Relaxed surfaces of TiSbCo (F-43m)

Miller indices refer to the conventional cell with roughly a = 5.8 Å. A slab's termination, or an adsorbate's site, needn't be the most stable one. Unless it was free, the lattice is the bulk crystal's, which may come from another functional.

A (110) slab (4 Co, 4 Sb and 4 Ti atoms), relaxed in r2SCAN+rVV10:
12
Lattice="4.1266 0 0 0 5.8358 0 0 0 20.8898" pbc="T T F"
Sb 0 3.017 7.13
Ti 0 0.061 7.522
Co 2.063 1.465 7.549
Ti 2.063 2.835 9.317
Co 0 4.37 9.367
Sb 2.063 5.76 9.5
Sb 0 2.842 11.39
Co 2.063 1.452 11.523
Ti 0 5.753 11.573
Co 0 4.383 13.34
Ti 2.063 2.979 13.368
Sb 2.063 0.099 13.76

A (110) slab with H added as an adsorbate (8 Co, 1 H, 8 Sb and 8 Ti atoms, net moment 1 μB), relaxed in r2SCAN+rVV10 with the first 12 atoms held:
25
Lattice="4.1266 5.8358 0 -4.1266 5.8358 0 0 0 20.8898" pbc="T T F"
Sb 0 3.017 5.88
Sb 0 8.853 5.88
Ti 0 0.061 6.272
Ti 0 5.897 6.272
Co -2.063 7.301 6.299
Co 2.063 7.301 6.299
Co 0 4.37 8.117
Ti -2.063 8.671 8.067
Ti 2.063 8.671 8.067
Co 0 10.206 8.117
Sb -2.063 5.76 8.25
Sb 2.063 5.76 8.25
Sb 0 2.862 10.131
Sb 0 8.686 10.168
Ti 0 5.787 10.293
Co -2.067 7.26 10.274
Co 2.067 7.26 10.274
Ti 0 11.604 10.313
Ti -2.032 2.873 12.206
Ti 2.031 2.874 12.205
Co 0 10.137 12.216
Co -0.001 4.253 12.282
Sb -2.049 5.837 12.443
Sb 2.049 5.837 12.443
H 0.005 2.917 13.149

A (110) slab (8 Co, 8 Sb and 8 Ti atoms), relaxed in HSE06+D4 with the first 12 atoms held:
24
Lattice="4.1266 5.8358 0 -4.1266 5.8358 0 0 0 20.8898" pbc="T T F"
Sb 0 3.017 5.88
Sb 0 8.853 5.88
Ti 0 0.061 6.272
Ti 0 5.897 6.272
Co -2.063 7.301 6.299
Co 2.063 7.301 6.299
Co 0 4.37 8.117
Ti -2.063 8.671 8.067
Ti 2.063 8.671 8.067
Co 0 10.206 8.117
Sb -2.063 5.76 8.25
Sb 2.063 5.76 8.25
Sb 0 2.829 10.096
Sb 0 8.665 10.096
Co -2.063 7.304 10.226
Co 2.063 7.304 10.226
Ti 0 5.744 10.286
Ti 0 11.58 10.286
Ti -2.063 2.98 12.04
Ti 2.063 2.98 12.04
Co 0 4.382 12.016
Co 0 10.218 12.016
Sb -2.063 5.94 12.43
Sb 2.063 5.94 12.43

A (110) slab with H added as an adsorbate (8 Co, 1 H, 8 Sb and 8 Ti atoms, net moment 1 μB), relaxed in HSE06+D4 with the first 12 atoms held:
25
Lattice="4.1266 5.8358 0 -4.1266 5.8358 0 0 0 20.8898" pbc="T T F"
Sb 0 3.017 5.88
Sb 0 8.853 5.88
Ti 0 0.061 6.272
Ti 0 5.897 6.272
Co -2.063 7.301 6.299
Co 2.063 7.301 6.299
Co 0 4.37 8.117
Ti -2.063 8.671 8.067
Ti 2.063 8.671 8.067
Co 0 10.206 8.117
Sb -2.063 5.76 8.25
Sb 2.063 5.76 8.25
Sb 0 2.865 10.116
Sb 0 8.688 10.16
Ti 0 5.802 10.288
Co -2.068 7.263 10.258
Co 2.068 7.263 10.258
Ti 0 11.621 10.311
Ti -2.114 8.675 12.238
Ti 2.113 8.674 12.238
Co 0 4.262 12.316
Co 0 10.105 12.273
Sb -2.055 5.842 12.413
Sb 2.055 5.842 12.413
H 0.002 2.891 13.179
